Relaxed structures: Pm-3m SrTiO3(110) on Fd-3m Si(110)

3 cells of SrTiO3(110) on 3 of Si(110), with [1-11] along [1-1-2]; the film is strained by −1.6% and −1.6% in the plane and +1.1% along its normal. The learned potential PET-MAD placed the film on the substrate, for up to three pairs of terminations. DFT then relaxed up to 6 Å on each side of the interface, with the rest of the substrate held and the rest of the film rigid, and the same atoms of each slab alone.

The interface (6 H, 63 O, 72 Si, 21 Sr and 21 Ti atoms), relaxed in r2SCAN+rVV10:
183
Lattice="3.8403 5.431 0 -7.6806 5.431 0 0 0 56" pbc="T T F"
H 0.008 2.223 6.601
H -5.749 4.58 6.601
H -1.909 4.58 6.601
H 1.932 4.58 6.601
H -3.832 7.654 6.601
H 0.008 7.654 6.601
Si 0.008 1.355 7.818
Si -5.753 5.451 7.817
Si -1.913 5.451 7.817
Si 1.927 5.451 7.817
Si -3.832 6.786 7.818
Si 0.008 6.786 7.818
Si -3.835 2.723 9.717
Si 0.006 2.723 9.717
Si -5.754 4.077 9.716
Si -1.914 4.077 9.716
Si 1.927 4.077 9.716
Si -3.835 8.154 9.717
Si 0.004 1.359 11.63
Si -5.758 5.435 11.631
Si -1.918 5.435 11.631
Si 1.922 5.435 11.631
Si -3.836 6.79 11.63
Si 0.004 6.79 11.63
Si -3.84 2.716 13.544
Si 0 2.716 13.544
Si -5.76 4.073 13.544
Si -1.92 4.073 13.544
Si 1.92 4.073 13.544
Si -3.84 8.146 13.544
Si 0 1.358 15.465
Si -5.76 5.431 15.465
Si -1.92 5.431 15.465
Si 1.92 5.431 15.465
Si -3.84 6.789 15.465
Si 0 6.789 15.465
Si -3.84 2.716 17.385
Si 0 2.716 17.385
Si -5.76 4.073 17.385
Si -1.92 4.073 17.385
Si 1.92 4.073 17.385
Si -3.84 8.146 17.385
Si 0 1.358 19.305
Si -5.76 5.431 19.305
Si -1.92 5.431 19.305
Si 1.92 5.431 19.305
Si -3.84 6.789 19.305
Si 0 6.789 19.305
Si -3.84 2.716 21.225
Si 0 2.716 21.225
Si -5.76 4.073 21.225
Si -1.92 4.073 21.225
Si 1.92 4.073 21.225
Si -3.84 8.146 21.225
Si 0 1.358 23.145
Si -5.76 5.431 23.145
Si -1.92 5.431 23.145
Si 1.92 5.431 23.145
Si -3.84 6.789 23.145
Si 0 6.789 23.145
Si -1.874 4.063 25.048
Si -3.879 8.171 25.024
Si -3.817 2.743 25.062
Si 0.029 2.695 25.082
Si 1.909 4.106 25.093
Si -1.942 9.489 25.082
Si -3.861 6.613 26.776
Si -1.864 5.471 26.91
Si 1.962 5.441 27.042
Si 0.055 6.835 26.985
Si -0.015 1.414 27.072
Si -5.81 5.359 27.051
Si -3.898 8.197 28.37
Si -0.108 3.021 28.847
Si -3.566 2.716 28.942
Si -1.941 9.282 28.931
Si 2.007 4.068 28.977
Si -1.995 4.521 29.008
O 0.648 7.182 30.273
O -0.193 2.352 30.369
O -6.208 4.488 30.409
O -3.54 7.391 31.238
Ti -1.637 2.011 31.645
Ti -4.105 9.302 31.608
Sr 0.33 4.751 31.656
Ti -2.873 5.649 31.673
O 2.877 5.613 31.707
Sr -6.146 6.573 31.667
O -2.249 3.842 31.769
Sr -0.949 8.373 31.836
O 2.214 3.285 32.767
O -4.241 5.244 32.831
O -1.616 6.191 32.852
O -0.373 2.452 33.033
O 0.946 6.949 32.995
O -2.928 9.586 33.03
O 0.314 4.727 34.323
O -6.094 6.526 34.346
Ti 0.936 2.909 34.393
Sr -2.209 3.807 34.447
Sr 2.88 5.637 34.411
Ti -0.28 6.548 34.449
O -0.907 8.375 34.383
Ti -5.454 4.736 34.456
Sr -3.539 7.457 34.477
O 2.289 3.386 35.699
O -4.135 5.211 35.734
O -1.608 6.085 35.738
O -0.293 2.48 35.786
O 0.976 6.978 35.776
O -2.841 9.713 35.799
Ti -1.593 2.015 37.198
O -2.233 3.826 37.198
Sr 0.327 4.731 37.198
Ti -2.873 5.636 37.198
O 2.887 5.636 37.198
Sr -6.073 6.541 37.198
O -3.513 7.446 37.198
Sr -0.953 8.351 37.198
Ti -4.153 9.257 37.198
O -0.313 2.468 38.592
O 2.247 3.373 38.592
O -4.153 5.183 38.592
O -1.593 6.088 38.592
O 0.967 6.994 38.592
O -2.873 9.709 38.592
Ti 0.967 2.92 39.987
Sr -2.233 3.826 39.987
Ti -5.433 4.731 39.987
O 0.327 4.731 39.987
Sr 2.887 5.636 39.987
O -6.073 6.541 39.987
Ti -0.313 6.541 39.987
Sr -3.513 7.446 39.987
O -0.953 8.351 39.987
O -0.313 2.468 41.382
O 2.247 3.373 41.382
O -4.153 5.183 41.382
O -1.593 6.088 41.382
O 0.967 6.994 41.382
O -2.873 9.709 41.382
Ti -1.593 2.015 42.776
O -2.233 3.826 42.776
Sr 0.327 4.731 42.776
Ti -2.873 5.636 42.776
O 2.887 5.636 42.776
Sr -6.073 6.541 42.776
O -3.513 7.446 42.776
Sr -0.953 8.351 42.776
Ti -4.153 9.257 42.776
O -0.313 2.468 44.171
O 2.247 3.373 44.171
O -4.153 5.183 44.171
O -1.593 6.088 44.171
O 0.967 6.994 44.171
O -2.873 9.709 44.171
Sr -2.206 3.835 45.526
Sr 2.914 5.645 45.526
Sr -3.487 7.455 45.526
Ti 1.026 2.942 45.578
O 0.309 4.725 45.567
Ti -5.374 4.753 45.578
O -6.092 6.535 45.567
Ti -0.254 6.563 45.578
O -0.971 8.346 45.567
O -0.454 2.417 46.843
O -1.734 6.038 46.843
O -3.014 9.659 46.843
O 2.127 3.332 47.047
O -4.274 5.142 47.047
O 0.847 6.953 47.047
Sr 0.4 4.759 48.309
Sr -6 6.569 48.309
Sr -0.88 8.379 48.309
Ti -1.338 2.107 48.4
Ti -2.618 5.727 48.4
Ti -3.898 9.348 48.4
O -2.393 3.77 48.563
O 2.727 5.581 48.563
O -3.673 7.391 48.563
O -0.006 2.577 49.424
O -1.286 6.197 49.424
O -2.567 9.818 49.424

The strained slab of Pm-3m SrTiO3(110) alone (63 O, 21 Sr and 21 Ti atoms), relaxed in r2SCAN+rVV10:
105
Lattice="3.8403 5.431 0 -7.6806 5.431 0 0 0 32" pbc="T T F"
O -0.038 2.555 6.58
O -1.317 6.176 6.58
O -2.597 9.797 6.58
O -2.411 3.753 7.447
O 2.709 5.562 7.445
O -3.692 7.373 7.444
Ti -1.369 2.084 7.601
Ti -2.648 5.706 7.601
Ti -3.928 9.326 7.601
Sr 0.374 4.737 7.664
Sr -6.027 6.548 7.664
Sr -0.906 8.358 7.665
O 2.097 3.309 8.918
O -4.304 5.12 8.918
O 0.816 6.93 8.918
O -0.485 2.396 9.164
O -1.766 6.019 9.164
O -3.045 9.638 9.164
Ti 1.014 2.927 10.403
Ti -5.386 4.738 10.403
O 0.285 4.706 10.408
O -6.115 6.516 10.409
Ti -0.266 6.548 10.403
O -0.994 8.327 10.409
Sr -2.223 3.819 10.456
Sr 2.897 5.629 10.457
Sr -3.503 7.44 10.457
O 2.266 3.37 11.767
O -4.134 5.18 11.767
O 0.987 6.99 11.767
O -0.294 2.464 11.858
O -1.574 6.085 11.858
O -2.854 9.705 11.858
Ti -1.581 2.009 13.204
O -2.221 3.82 13.204
Sr 0.339 4.725 13.204
Ti -2.861 5.63 13.204
O 2.9 5.63 13.204
Sr -6.061 6.535 13.204
O -3.501 7.44 13.204
Sr -0.941 8.345 13.204
Ti -4.141 9.251 13.204
O -0.301 2.462 14.599
O 2.259 3.367 14.599
O -4.141 5.177 14.599
O -1.581 6.082 14.599
O 0.979 6.988 14.599
O -2.861 9.703 14.599
Ti 0.979 2.914 15.993
Sr -2.221 3.82 15.993
Ti -5.421 4.725 15.993
O 0.339 4.725 15.993
Sr 2.9 5.63 15.993
O -6.061 6.535 15.993
Ti -0.301 6.535 15.993
Sr -3.501 7.44 15.993
O -0.941 8.345 15.993
O -0.301 2.462 17.388
O 2.259 3.367 17.388
O -4.141 5.177 17.388
O -1.581 6.082 17.388
O 0.979 6.988 17.388
O -2.861 9.703 17.388
Ti -1.581 2.009 18.783
O -2.221 3.82 18.783
Sr 0.339 4.725 18.783
Ti -2.861 5.63 18.783
O 2.9 5.63 18.783
Sr -6.061 6.535 18.783
O -3.501 7.44 18.783
Sr -0.941 8.345 18.783
Ti -4.141 9.251 18.783
O -0.301 2.462 20.177
O 2.259 3.367 20.177
O -4.141 5.177 20.177
O -1.581 6.082 20.177
O 0.979 6.988 20.177
O -2.861 9.703 20.177
Sr -2.194 3.829 21.532
Sr 2.926 5.639 21.532
Sr -3.475 7.449 21.532
Ti 1.038 2.936 21.584
Ti -5.362 4.747 21.584
O 0.321 4.719 21.573
O -6.08 6.529 21.573
Ti -0.242 6.557 21.584
O -0.959 8.34 21.573
O -0.442 2.411 22.849
O -1.722 6.032 22.849
O -3.002 9.652 22.849
O 2.139 3.326 23.053
O -4.262 5.136 23.053
O 0.859 6.947 23.053
Sr 0.412 4.753 24.315
Sr -5.988 6.563 24.315
Sr -0.868 8.373 24.315
Ti -1.326 2.101 24.407
Ti -2.606 5.721 24.407
Ti -3.886 9.342 24.407
O -2.381 3.764 24.569
O 2.739 5.575 24.569
O -3.661 7.385 24.569
O 0.006 2.571 25.43
O -1.274 6.191 25.43
O -2.555 9.812 25.43
